Relaxed structures: P42/mnm CoF2(101) on P-3m1 Mg3Sb2(01-11)

3 cells of CoF2(101) on 2 of Mg3Sb2(01-11), with [010] along [2-1-10]; the film is strained by −1.6% and −2.5% in the plane and +2.4% along its normal. The learned potential PET-MAD placed the film on the substrate, for up to three pairs of terminations. DFT then relaxed up to 6 Å on each side of the interface, with the rest of the substrate held and the rest of the film rigid, and the same atoms of each slab alone.

The interface (42 Co, 84 F, 42 Mg and 28 Sb atoms), relaxed in r2SCAN+rVV10:
196
Lattice="4.5591 0 0 0 16.4286 0 0 0 56" pbc="T T F"
Sb 2.275 5.274 6.842
Sb 4.555 13.488 6.842
Mg 4.553 5.576 8.32
Mg 2.273 13.791 8.32
Mg 2.273 7.616 8.438
Mg 4.552 15.83 8.438
Mg 2.277 3.302 8.893
Mg 4.557 11.516 8.893
Sb 2.272 0.431 9.728
Sb 4.552 8.645 9.728
Sb 4.556 3.896 10.635
Sb 2.277 12.111 10.635
Mg 0.002 6.615 11.744
Mg 2.282 14.829 11.744
Mg 0.013 1.242 11.943
Mg 2.293 9.456 11.943
Mg 2.278 4.254 12.188
Mg 4.558 12.469 12.188
Sb 2.28 6.788 13.475
Sb 0 15.002 13.475
Sb 2.28 2.078 13.894
Sb 0 10.292 13.894
Mg 2.28 4.641 15.299
Mg 0 12.855 15.299
Mg 0 7.591 15.416
Mg 2.28 15.805 15.416
Mg 0 2.327 15.532
Mg 2.28 10.541 15.532
Sb 0 4.89 16.937
Sb 2.28 13.104 16.937
Sb 0 0.18 17.357
Sb 2.28 8.394 17.357
Mg 0 2.743 18.762
Mg 2.28 10.957 18.762
Mg 2.28 5.693 18.878
Mg 0 13.908 18.878
Mg 2.28 0.429 18.994
Mg 0 8.643 18.994
Sb 2.28 2.992 20.399
Sb 0 11.206 20.399
Sb 0 6.496 20.819
Sb 2.28 14.711 20.819
Mg 2.28 0.845 22.224
Mg 0 9.06 22.224
Mg 0 3.796 22.34
Mg 2.28 12.01 22.34
Mg 2.28 6.746 22.456
Mg 0 14.96 22.456
Sb 0 1.094 23.861
Sb 2.28 9.309 23.861
Sb 2.28 4.599 24.281
Sb 0 12.813 24.281
Mg 2.341 7.173 25.71
Mg 4.495 15.388 25.71
Mg 2.272 1.877 25.832
Mg 4.557 10.092 25.829
Mg 4.55 4.779 25.911
Mg 2.289 12.994 25.911
Sb 0.094 7.405 27.369
Sb 2.182 15.621 27.368
Sb 0.112 2.587 27.718
Sb 2.145 10.803 27.717
Mg 0.597 5.127 28.886
Mg 1.643 13.345 28.877
Mg 2.45 8.074 29.448
Mg 4.378 16.298 29.449
Mg 4.525 10.813 29.55
Mg 2.289 2.595 29.553
F 3.112 1.049 30.392
Sb 2.901 5.205 30.447
F 3.713 9.261 30.387
Sb 3.898 13.425 30.44
F 1.412 8.098 31.214
F 0.855 16.304 31.215
F 1.153 2.556 31.279
F 1.097 10.78 31.28
Co 2.152 1.088 32.245
Co 4.452 3.896 32.217
Co 0.107 9.303 32.242
Co 2.366 12.108 32.216
Co 2.249 6.634 32.392
Co 0.004 14.844 32.387
F 3.551 2.258 33.074
F 3.687 7.767 33.109
F 3.26 10.466 33.069
F 3.135 15.985 33.115
F 3.465 5.107 33.444
F 3.351 13.318 33.441
F 1.012 3.6 33.991
F 1.022 9.083 34.05
F 1.241 11.811 33.988
F 1.236 0.873 34.052
F 1.309 6.393 34.119
F 0.946 14.607 34.116
Co 4.54 2.122 34.922
Co 2.272 10.336 34.921
Co 2.257 4.824 34.986
Co 4.532 7.577 34.972
Co 4.557 13.038 34.985
Co 2.279 15.793 34.972
F 3.606 0.557 35.799
F 3.213 3.257 35.818
F 3.202 8.768 35.796
F 3.6 11.47 35.817
F 3.55 6.057 35.885
F 3.26 14.271 35.883
F 0.897 1.964 36.804
F 1.356 4.703 36.805
F 0.897 7.44 36.804
F 1.356 10.179 36.805
F 0.897 12.916 36.804
F 1.356 15.655 36.805
Co 4.545 0.361 37.638
Co 2.266 3.1 37.638
Co 4.545 5.838 37.638
Co 2.266 8.576 37.638
Co 4.545 11.314 37.638
Co 2.266 14.052 37.638
F 3.177 1.499 38.473
F 3.636 4.235 38.473
F 3.177 6.975 38.473
F 3.636 9.711 38.473
F 3.177 12.451 38.473
F 3.636 15.187 38.473
F 0.897 0.21 39.487
F 1.356 2.949 39.487
F 0.897 5.686 39.487
F 1.356 8.425 39.487
F 0.897 11.162 39.487
F 1.356 13.901 39.487
Co 2.266 1.346 40.321
Co 4.545 4.084 40.321
Co 2.266 6.822 40.321
Co 4.545 9.56 40.321
Co 2.266 12.299 40.321
Co 4.545 15.036 40.321
F 3.636 2.481 41.156
F 3.177 5.222 41.156
F 3.636 7.957 41.156
F 3.177 10.698 41.156
F 3.636 13.433 41.156
F 3.177 16.174 41.156
F 1.356 1.196 42.17
F 0.897 3.933 42.17
F 1.356 6.672 42.17
F 0.897 9.409 42.17
F 1.356 12.148 42.17
F 0.897 14.885 42.17
Co 4.545 2.33 43.004
Co 2.266 5.069 43.003
Co 4.545 7.807 43.004
Co 2.266 10.545 43.003
Co 4.545 13.283 43.004
Co 2.266 16.021 43.003
F 3.636 0.728 43.838
F 3.177 3.468 43.838
F 3.636 6.204 43.838
F 3.177 8.944 43.838
F 3.636 11.68 43.838
F 3.177 14.42 43.838
F 0.878 2.259 44.858
F 1.378 4.994 44.858
F 0.878 7.735 44.858
F 1.378 10.47 44.858
F 0.878 13.211 44.858
F 1.378 15.946 44.858
Co 0.018 0.66 45.695
Co 2.239 3.399 45.695
Co 0.018 6.136 45.695
Co 2.239 8.875 45.695
Co 0.018 11.612 45.695
Co 2.239 14.351 45.695
F 3.141 1.775 46.444
F 3.68 4.508 46.443
F 3.141 7.251 46.444
F 3.68 9.984 46.443
F 3.141 12.727 46.444
F 3.68 15.46 46.443
F 0.864 0.562 47.604
F 1.394 3.304 47.602
F 0.864 6.038 47.604
F 1.394 8.781 47.602
F 0.864 11.514 47.604
F 1.394 14.257 47.602
Co 2.404 1.657 48.318
Co 4.412 4.395 48.321
Co 2.404 7.134 48.318
Co 4.412 9.871 48.321
Co 2.404 12.61 48.318
Co 4.412 15.347 48.321
F 3.117 0.087 49.15
F 3.117 5.563 49.15
F 3.117 11.039 49.15
F 3.696 2.825 49.15
F 3.696 8.302 49.15
F 3.696 13.778 49.15

The strained slab of P42/mnm CoF2(101) alone (42 Co and 84 F atoms), relaxed in r2SCAN+rVV10:
126
Lattice="4.5591 0 0 0 16.4286 0 0 0 30.72" pbc="T T F"
F 1.408 2.703 6.53
F 0.844 5.44 6.53
F 1.408 8.179 6.529
F 0.846 10.916 6.53
F 1.41 13.656 6.53
F 0.845 16.392 6.53
Co 2.153 1.13 7.34
Co 0.1 3.868 7.34
Co 2.152 6.606 7.339
Co 0.1 9.344 7.34
Co 2.153 12.082 7.34
Co 0.101 14.82 7.34
F 3.68 2.209 8.076
F 3.132 4.949 8.075
F 3.68 7.685 8.074
F 3.133 10.425 8.076
F 3.68 13.162 8.075
F 3.134 15.902 8.075
F 1.406 1.01 9.227
F 0.846 3.747 9.228
F 1.405 6.484 9.226
F 0.847 9.223 9.227
F 1.407 11.961 9.228
F 0.847 14.699 9.228
Co 4.526 2.115 9.989
Co 2.286 4.853 9.989
Co 4.526 7.591 9.989
Co 2.286 10.329 9.989
Co 4.526 13.067 9.989
Co 2.286 15.806 9.989
F 3.659 0.514 10.824
F 3.152 3.252 10.822
F 3.659 5.991 10.824
F 3.153 8.728 10.823
F 3.659 11.466 10.823
F 3.153 14.205 10.823
F 0.899 2.039 11.84
F 1.357 4.778 11.841
F 0.899 7.515 11.84
F 1.357 10.254 11.841
F 0.899 12.991 11.84
F 1.357 15.73 11.841
Co 4.546 0.437 12.674
Co 2.267 3.175 12.674
Co 4.546 5.913 12.674
Co 2.267 8.651 12.674
Co 4.546 11.389 12.674
Co 2.267 14.127 12.674
F 3.178 1.574 13.509
F 3.637 4.31 13.509
F 3.178 7.05 13.509
F 3.637 9.786 13.509
F 3.178 12.527 13.509
F 3.637 15.262 13.509
F 0.899 0.285 14.523
F 1.357 3.024 14.523
F 0.899 5.761 14.523
F 1.357 8.5 14.523
F 0.899 11.237 14.523
F 1.357 13.977 14.523
Co 2.267 1.421 15.357
Co 4.546 4.159 15.357
Co 2.267 6.897 15.357
Co 4.546 9.635 15.357
Co 2.267 12.374 15.357
Co 4.546 15.112 15.357
F 3.637 2.556 16.192
F 3.178 5.297 16.192
F 3.637 8.032 16.192
F 3.178 10.773 16.192
F 3.637 13.508 16.192
F 3.178 16.249 16.192
F 1.357 1.271 17.206
F 0.899 4.008 17.206
F 1.357 6.747 17.206
F 0.899 9.484 17.206
F 1.357 12.223 17.206
F 0.899 14.96 17.206
Co 4.546 2.406 18.04
Co 2.267 5.144 18.039
Co 4.546 7.882 18.04
Co 2.267 10.62 18.039
Co 4.546 13.358 18.04
Co 2.267 16.096 18.039
F 3.637 0.803 18.874
F 3.178 3.543 18.874
F 3.637 6.279 18.874
F 3.178 9.019 18.874
F 3.637 11.755 18.874
F 3.178 14.495 18.874
F 0.879 2.334 19.894
F 1.379 5.069 19.895
F 0.879 7.81 19.894
F 1.379 10.545 19.895
F 0.879 13.286 19.894
F 1.379 16.021 19.895
Co 0.019 0.735 20.731
Co 2.24 3.474 20.731
Co 0.019 6.211 20.731
Co 2.24 8.95 20.731
Co 0.019 11.687 20.731
Co 2.24 14.426 20.731
F 3.142 1.85 21.48
F 3.681 4.583 21.479
F 3.142 7.326 21.48
F 3.681 10.059 21.479
F 3.142 12.802 21.48
F 3.681 15.536 21.479
F 0.865 0.637 22.64
F 1.395 3.38 22.638
F 0.865 6.113 22.64
F 1.395 8.856 22.638
F 0.865 11.589 22.64
F 1.395 14.332 22.638
Co 2.405 1.733 23.354
Co 4.414 4.47 23.358
Co 2.405 7.209 23.354
Co 4.414 9.946 23.358
Co 2.405 12.685 23.354
Co 4.414 15.422 23.358
F 3.119 0.162 24.186
F 3.697 2.9 24.186
F 3.119 5.638 24.186
F 3.697 8.377 24.186
F 3.119 11.114 24.186
F 3.697 13.853 24.186
